Relaxed structures from a DFT study of the aqueous equilibrium [Ce(SO4)(H2O)7]⁺ ⇌ [Ce(SO4)(OH)(H2O)6] + H⁺; ligand, in any protonation state: sulfate

They can include metastable forms and fragments. Learned potentials proposed many of the starting structures.

A dissolved species (1 Ce, 12 H, 10 O and 1 S atoms, charge +1, doublet), relaxed in B3LYP-D4 in a continuum of water:
24
pbc="F F F"
Ce -0.075 -0.307 -0.363
O -1.813 0.909 0.705
S -1.963 1.748 1.965
O -1.014 2.886 1.851
O -3.346 2.213 2.073
O -1.587 0.884 3.115
O 2.413 -0.903 -0.083
O -1.968 -0.983 -1.951
O 0.747 0.746 -2.535
O 0.117 -2.849 -0.718
O 0.981 1.876 0.372
O 0.058 -0.951 2.072
H -2.527 -0.259 -2.277
H -0.111 -3.22 -1.585
H 1.535 1.309 -2.471
H 1.815 1.823 0.864
H 2.883 -1.192 -0.882
H 0.934 -0.964 2.487
H -1.747 -1.512 -2.735
H 0.957 -3.267 -0.469
H 0.901 0.166 -3.298
H -0.501 -0.322 2.606
H 0.344 2.371 0.956
H 2.967 -0.203 0.3

A dissolved species (1 Ce, 10 H, 9 O and 1 S atoms, charge +1, doublet), relaxed in B3LYP-D4 in a continuum of water:
21
pbc="F F F"
Ce 0.116 -0.328 -0.181
O -0.927 0.698 1.857
S -0.08 0.015 2.906
O 0.941 0.957 3.401
O 0.609 -1.078 2.107
O -0.895 -0.544 3.977
O -0.829 1.83 -1.113
O -2.326 -1.045 -0.373
O 0.183 -2.626 -1.256
O 1.848 0.032 -2.031
O 1.93 1.254 0.773
H -0.641 -3.069 -1.515
H 1.564 -0.111 -2.949
H -2.973 -0.503 0.108
H -1.204 1.815 -2.008
H 1.8 1.376 1.74
H -2.701 -1.172 -1.259
H 0.813 -2.795 -1.976
H -1.493 2.273 -0.56
H 1.933 2.147 0.392
H 2.334 0.873 -2.038

A dissolved species (1 Ce, 10 H, 9 O and 1 S atoms, charge +1, doublet), relaxed in B3LYP-D4 in a continuum of water:
21
pbc="F F F"
Ce 0.073 -0.226 -0.277
O -1.076 0.662 1.762
S -0.434 -0.24 2.793
O 0.631 0.502 3.495
O 0.203 -1.313 1.931
O -1.421 -0.803 3.705
O -0.722 2.122 -0.893
O -2.258 -1.006 -0.883
O 0.775 -2.57 -0.996
O 1.666 0.46 -2.152
O 1.958 0.934 1.03
H 0.328 -3.332 -0.594
H 2.094 1.329 -2.09
H -2.451 -1.266 -1.798
H -0.952 2.297 -1.82
H 1.738 0.96 1.989
H -3.011 -0.462 -0.599
H 0.838 -2.772 -1.944
H -1.459 2.477 -0.37
H 2.137 1.853 0.775
H 1.342 0.396 -3.066

A dissolved species (1 Ce, 14 H, 11 O and 1 S atoms, charge +1, doublet), relaxed in B3LYP-D4 in a continuum of water:
27
pbc="F F F"
Ce -0.041 0.355 -0.046
O 0.678 -1.612 -1.212
S 0.588 -3.116 -1.018
O 1.287 -3.439 0.254
O 1.213 -3.789 -2.159
O -0.854 -3.466 -0.907
O 2.099 1.374 0.943
O -1.95 -1.332 0.293
O -1.84 0.729 -1.85
O 0.885 -1.244 1.76
O -0.475 2.954 -0.071
O 1.163 1.328 -2.128
O -1.226 1.034 2.141
H -1.843 1.577 -2.321
H -1.67 -2.197 -0.111
H 0.298 -1.425 2.51
H -1.057 0.498 2.932
H 1.617 0.649 -2.653
H 2.219 2.337 0.926
H 0.195 3.483 0.392
H 1.067 -2.125 1.336
H 1.838 2 -1.943
H -0.518 3.328 -0.965
H -2.76 0.573 -1.584
H -2.152 -1.524 1.221
H -1.105 1.956 2.42
H 2.346 1.094 1.839

A dissolved species (1 Ce, 12 H, 10 O and 1 S atoms, charge +1, doublet), relaxed in B3LYP-D4 in a continuum of water:
24
pbc="F F F"
Ce -0.011 -0.129 -0.026
O -0.651 1.565 1.709
S 0.292 2.683 1.326
O 1.261 1.995 0.39
O -0.461 3.711 0.578
O 0.974 3.235 2.492
O 0.806 -1.132 2.187
O -0.202 -2.68 -0.472
O 0.213 -0.373 -2.561
O 2.449 -0.799 -0.405
O -1.447 1.736 -1.155
O -2.346 -0.839 0.759
H 1.073 -2.065 2.187
H 0.236 -1.023 2.965
H 0.022 -3.254 0.279
H 0.327 -3.013 -1.214
H 0.614 -1.193 -2.891
H -0.587 -0.242 -3.097
H 3.082 -0.148 -0.06
H 2.686 -0.913 -1.339
H -1.267 1.872 -2.099
H -1.257 2.6 -0.723
H -2.968 -0.121 0.956
H -2.84 -1.472 0.214

A dissolved species (1 Ce, 14 H, 11 O and 1 S atoms, charge +1, doublet), relaxed in B3LYP-D4 in a continuum of water:
27
pbc="F F F"
Ce -0.06 0.129 0.036
O 1.136 -0.731 -1.998
S 0.279 -1.925 -2.352
O -0.961 -1.711 -1.525
O -0.022 -1.959 -3.781
O 0.957 -3.159 -1.896
O -1.791 1.035 -1.68
O 0.971 2.219 -1.128
O 0.839 -2.233 0.755
O 0.038 0.075 2.661
O -1.17 2.241 1.064
O 2.435 0.401 0.723
O -2.245 -0.875 0.991
H -0.215 -0.783 3.038
H -2.331 0.292 -1.995
H 2.743 -0.082 1.506
H 1.61 1.986 -1.821
H 1.677 -2.215 1.242
H -2.832 -0.252 1.448
H -1.108 3.062 0.552
H 1.44 2.839 -0.548
H -0.853 2.464 1.954
H -2.421 1.705 -1.372
H 1.011 -2.775 -0.049
H -2.799 -1.311 0.325
H 2.745 1.312 0.844
H 0.927 0.25 3.01

A dissolved species (1 Ce, 14 H, 11 O and 1 S atoms, charge +1, doublet), relaxed in B3LYP-D4 in a continuum of water:
27
pbc="F F F"
Ce 0.028 -0.078 -0.04
O 1.733 0.716 -1.742
S 0.984 0.383 -3.009
O -0.142 -0.498 -2.516
O 0.41 1.622 -3.578
O 1.833 -0.321 -3.966
O -1.035 2.023 -1.221
O -0.133 -1.109 2.354
O -0.023 1.967 1.593
O 1.491 -2.22 -0.201
O -2.465 0.264 0.698
O 2.362 0.26 1.096
O -1.434 -2.232 -0.297
H -0.639 2.138 -2.114
H -0.838 2.841 -0.738
H -0.653 -0.593 2.991
H -0.531 -1.994 2.362
H -0.902 2.193 1.937
H 0.539 1.861 2.377
H 2.295 -2.15 0.339
H 1.081 -3.062 0.049
H -2.788 1.16 0.51
H -2.653 0.115 1.638
H 2.826 1.072 0.835
H 2.34 0.279 2.065
H -2.368 -1.969 -0.269
H -1.319 -2.668 -1.157

A dissolved species (1 Ce, 16 H, 12 O and 1 S atoms, charge +1, doublet), relaxed in B3LYP-D4 in a continuum of water:
30
pbc="F F F"
Ce -0.403 -0.198 0.024
O 0.8 1.778 -0.807
S 2.084 2.413 -0.325
O 2.216 3.758 -0.887
O 2.009 2.459 1.17
O 3.203 1.529 -0.74
O -0.654 1.776 1.756
O 0.162 -2.729 0.27
O -1.488 -1.035 2.245
O -0.623 -0.829 -2.483
O -2.195 1.447 -0.893
O 1.54 -0.192 1.788
O -2.672 -1.445 -0.428
O 1.879 -0.83 -1.181
H -1.316 2.409 1.436
H 0.21 2.242 1.68
H -0.583 -3.274 0.569
H 0.489 -3.166 -0.532
H -1.114 -0.597 3.026
H -1.433 -1.985 2.434
H 0.295 -0.838 -2.804
H -1.096 -0.205 -3.055
H -1.808 2.187 -1.387
H -2.852 1.052 -1.488
H 1.912 0.721 1.749
H 2.268 -0.78 1.534
H -2.628 -2.103 -1.14
H -3.035 -1.919 0.336
H 2.345 -1.588 -0.796
H 2.487 -0.057 -1.071

A dissolved species (1 Ce, 14 H, 11 O and 1 S atoms, charge +1, doublet), relaxed in B3LYP-D4 in a continuum of water:
27
pbc="F F F"
Ce 0.053 -0.089 0.159
O -0.638 0.106 -2.311
S 0.51 0.951 -2.799
O 1.505 0.863 -1.664
O 0.06 2.354 -2.936
O 1.072 0.431 -4.043
O -0.212 -1.935 1.986
O 1.729 1.389 1.491
O 2.361 -1.282 0.432
O -2.511 -0.456 -0.008
O -0.133 -2.451 -0.948
O -1.118 0.843 2.313
O -0.691 2.388 -0.246
H -0.221 -1.566 2.884
H 0.471 -2.624 1.999
H 1.566 2.339 1.377
H 2.66 1.261 1.25
H 2.287 -2.234 0.261
H 3 -0.96 -0.224
H -2.807 -0.771 -0.877
H -2.884 -1.084 0.632
H -0.498 -2.321 -1.839
H -0.737 -3.073 -0.512
H -0.631 1.569 2.734
H -2.011 1.192 2.162
H -1.634 2.535 -0.078
H -0.549 2.627 -1.191

A dissolved species (1 Ce, 12 H, 10 O and 1 S atoms, charge +1, doublet), relaxed in B3LYP-D4 in a continuum of water:
24
pbc="F F F"
Ce 0.198 0.074 0.026
O -1.619 -1.174 1.217
S -2.781 -0.245 0.943
O -2.093 1.01 0.457
O -3.563 0.006 2.149
O -3.599 -0.806 -0.152
O -0.043 1.936 -1.743
O 2.532 0.206 -1.033
O 1.35 -0.534 2.243
O 0.828 2.272 1.21
O -1.337 -0.966 -1.821
O 0.92 -2.374 -0.285
H 3.035 1.03 -0.924
H 1.003 -1.326 2.685
H 0.339 1.755 -2.617
H 1.11 -2.863 0.532
H -2.256 -1.005 -1.468
H 1.018 3.031 0.636
H 0.271 -2.914 -0.763
H -0.956 2.219 -1.915
H 1.561 2.236 1.845
H -1.389 -0.406 -2.612
H 3.157 -0.509 -0.831
H 2.313 -0.653 2.22

A dissolved species (1 Ce, 16 H, 12 O and 1 S atoms, charge +1, doublet), relaxed in B3LYP-D4 in a continuum of water:
30
pbc="F F F"
Ce 0.305 0.085 -0.323
O -1.945 -0.683 0.424
S -2.476 -0.836 1.829
O -3.782 -1.499 1.799
O -1.474 -1.653 2.583
O -2.562 0.522 2.428
O 2.66 -0.935 -0.765
O -0.864 2.057 0.927
O 2.091 1.864 0.345
O 0.761 -0.105 2.241
O 0.42 -2.405 0.578
O -0.023 -1.604 -2.281
O -1.692 0.826 -1.861
O 1.11 1.417 -2.402
H 2.928 -1.604 -0.116
H 3.41 -0.323 -0.829
H -1.369 2.619 0.319
H -1.54 1.63 1.514
H 2.819 1.498 0.872
H 1.684 2.538 0.914
H 0.033 -0.643 2.632
H 0.735 0.75 2.698
H -0.264 -2.436 1.281
H 0.086 -2.981 -0.128
H -0.595 -1.231 -2.971
H 0.787 -1.879 -2.739
H -2.44 0.577 -1.29
H -1.776 1.784 -1.994
H 0.916 1.018 -3.265
H 2.056 1.632 -2.423

A dissolved species (1 Ce, 10 H, 9 O and 1 S atoms, charge +1, doublet), relaxed in B3LYP-D4 in a continuum of water:
21
pbc="F F F"
Ce 0.056 0.201 -0.337
O 1.81 -1.453 -0.902
S 2.798 -1.153 0.208
O 2.307 0.184 0.723
O 4.161 -1.065 -0.297
O 2.648 -2.167 1.269
O -0.163 1.787 1.653
O -0.712 -0.657 -2.629
O -2.441 -0.029 0.145
O -0.117 -1.664 1.41
O -0.466 2.396 -1.539
H -0.32 -1.492 -2.931
H -2.703 -0.451 0.979
H -1.002 2.344 -2.347
H -0.486 -1.402 2.268
H -1.052 1.916 2.023
H 0.78 -2.025 1.599
H 0.411 1.6 2.414
H -0.847 3.121 -1.018
H -1.669 -0.756 -2.763
H -2.994 0.766 0.071

A dissolved species (1 Ce, 12 H, 10 O and 1 S atoms, charge +1, doublet), relaxed in B3LYP-D4 in a continuum of water:
24
pbc="F F F"
Ce 0.252 -0.357 -0.126
O 1.183 1.801 0.284
S 0.722 3.087 0.951
O -0.513 3.528 0.248
O 1.781 4.091 0.848
O 0.414 2.761 2.368
O 2.547 -0.601 -1.269
O 1.04 -2.71 0.528
O -1.898 -1.652 0.465
O -0.36 -1.452 -2.364
O -1.498 1.296 -0.847
O -0.189 0.151 2.298
H -2.293 -2.156 -0.265
H 1.774 -3.117 0.041
H -0.028 1.118 2.479
H -2.418 1.118 -0.597
H 2.58 -1.08 -2.113
H -0.282 -2.418 -2.418
H -1.272 2.195 -0.481
H 0.369 -3.405 0.624
H -1.235 -1.243 -2.73
H -2.625 -1.132 0.842
H -1.063 -0.059 2.662
H 3.012 0.236 -1.429

A dissolved species with 12 outer waters (1 Ce, 40 H, 24 O and 1 S atoms, charge +1, doublet), relaxed in B3LYP-D4 in a continuum of water:
66
pbc="F F F"
Ce -0.436 -0.488 0.158
O -2.647 -1.202 1.041
S -3.477 -1.036 2.276
O -4.738 -1.768 2.142
O -2.68 -1.549 3.431
O -3.728 0.428 2.457
O 2.01 -1.488 0
O -1.505 1.574 1.371
O 1.564 1.267 0.906
O -0.114 -1.044 2.59
O -0.682 -3.031 0.25
O -0.039 -1.539 -2.257
O -2.479 0.213 -1.407
O 0.105 1.564 -1.47
H 1.945 -2.394 -0.373
H 2.569 -1.001 -0.66
H -1.743 2.264 0.702
H -2.348 1.287 1.8
H 2.246 0.735 1.371
H 1.234 1.889 1.593
H -0.968 -1.223 3.047
H 0.438 -0.505 3.21
H -0.984 -3.45 1.093
H 0.002 -3.601 -0.147
H -0.905 -1.733 -2.692
H 0.434 -0.9 -2.833
H -3.258 0.593 -0.921
H -2.177 0.92 -1.998
H 0.466 1.26 -2.329
H 0.873 1.909 -0.985
O 3.637 2.289 -0.8
H 3.201 2.714 -1.575
H 2.917 2.108 -0.161
O 2.509 3.15 -3.197
H 1.755 3.756 -3.142
H 2.117 2.287 -3.444
O -4.619 1.228 -0.07
H -4.397 1.048 0.872
H -4.677 2.193 -0.137
O -1.778 3.42 -0.626
H -2.616 3.378 -1.112
H -1.157 2.86 -1.142
O 1.539 0.418 4.186
H 2.29 0.184 3.601
H 1.236 1.297 3.875
O -1.686 -4.046 2.598
H -1.012 -4.358 3.22
H -2.045 -3.224 3.002
O 1.371 -3.746 -1.471
H 1.884 -4.294 -2.083
H 0.912 -3.06 -2.01
O -2.618 -1.973 -3.048
H -2.894 -1.716 -3.94
H -2.781 -1.178 -2.487
O 1.53 0.419 -3.561
H 1.653 0.226 -4.503
H 2.351 0.119 -3.092
O 3.305 -0.518 2.201
H 4.253 -0.427 2.025
H 2.95 -1.096 1.485
O 0.377 2.658 2.976
H -0.443 2.367 2.502
H 0.318 3.62 3.07
O 3.532 -0.189 -1.853
H 3.711 0.712 -1.466
H 4.395 -0.578 -2.057
